Relaxed crystal structures

Gd(OH)2Br (P21/m), relaxed in r2SCAN+rVV10:
{"group": "P2_1/m", "cell": {"a": 6.173, "b": 3.788, "c": 6.94, "beta": 110.56}, "sites": [["Gd", "2e", 0.2001, 0.25, 0.3816], ["O", "2e", 0.0627, 0.25, 0.6576], ["O", "2e", 0.6039, 0.25, 0.4218], ["H", "2e", 0.1776, 0.25, 0.7951], ["H", "2e", 0.6162, 0.25, 0.2865], ["Br", "2e", 0.7314, 0.25, 0.9375]]}

GdO(OH) (Pmn21), relaxed in r2SCAN+rVV10:
{"group": "Pmn2_1", "cell": {"a": 3.684, "b": 5.675, "c": 4.31}, "sites": [["Gd", "2a", 0, 0.1993, 0], ["O", "2a", 0, 0.0476, 0.5008], ["O", "2a", 0, 0.5689, 0.7329], ["H", "2a", 0, 0.6641, 0.9195]]}

GdO(OH) (P63mc), relaxed in r2SCAN+rVV10:
{"group": "P6_3mc", "cell": {"a": 3.872, "c": 6.784}, "sites": [["Gd", "2b", "1/3", "2/3", 0], ["O", "2b", "1/3", "2/3", 0.3403], ["O", "2a", 0, 0, 0.0951], ["H", "2a", 0, 0, 0.2369]]}

GdO(OH) (Pca21), relaxed in r2SCAN+rVV10:
{"group": "Pca2_1", "cell": {"a": 5.67, "b": 5.601, "c": 5.596}, "sites": [["Gd", "4a", 0.0347, 0.3004, 0.25], ["O", "4a", 0.2495, 0.552, -0.0032], ["O", "4a", 0.4007, 0.0902, 0.1579], ["H", "4a", 0.534, 0.1838, 0.2131]]}

Gd(OH)3·H2O (P21), relaxed in r2SCAN+rVV10:
{"group": "P2_1", "cell": {"a": 6.229, "b": 3.596, "c": 7.376, "beta": 102.45}, "sites": [["Gd", "2a", 0.2833, 0.75, 0.1193], ["O", "2a", 0.0249, 0.2464, 0.1431], ["O", "2a", 0.6538, 0.75, 0.0794], ["O", "2a", 0.4685, 0.2497, 0.3229], ["O", "2a", 0.1573, 0.721, 0.4687], ["H", "2a", 0.9936, 0.283, 0.2638], ["H", "2a", 0.7698, 0.7739, 0.1882], ["H", "2a", 0.3915, 0.2461, 0.4233], ["H", "2a", 0.3077, 0.7415, 0.5667], ["H", "2a", 0.0625, 0.9281, 0.4872]]}
